Relaxed point defects in InCuO2 (P63/mmc)

Each is one defect in a periodic cell, named by the atoms that it adds and removes. Nearby atoms may have rearranged, and its site needn't be the most stable one. Unless it was free, the lattice is the bulk crystal's, which may come from another functional.

One interstitial O atom (Cu6In6O13, net moment 2 μB), relaxed in r2SCAN with the lattice free:
25
Lattice="-4.9856 -2.8784 0 4.9855 -2.8783 0 0 0 11.4899" pbc="T T T"
In 0.001 -5.738 0.272
O -3.216 -3.881 1.07
O 3.217 -3.881 1.07
O 0.001 -3.695 1.07
O 0.001 -5.738 2.912
Cu -3.305 -3.83 2.912
Cu 0.001 -3.798 2.912
Cu 3.306 -3.83 2.912
O -3.216 -3.881 4.754
O 3.217 -3.881 4.754
O 0.001 -3.695 4.754
In 0.001 -5.738 5.552
In -1.661 -2.86 5.902
In 1.663 -2.86 5.902
O -1.586 -4.822 6.831
O 1.587 -4.822 6.831
O 0.001 -1.813 6.831
Cu -1.5 -4.872 8.657
Cu 1.501 -4.872 8.657
Cu 0.001 -1.714 8.657
O -1.586 -4.822 10.482
O 1.587 -4.822 10.482
O 0.001 -1.813 10.482
In -1.661 -2.86 11.412
In 1.663 -2.86 11.412
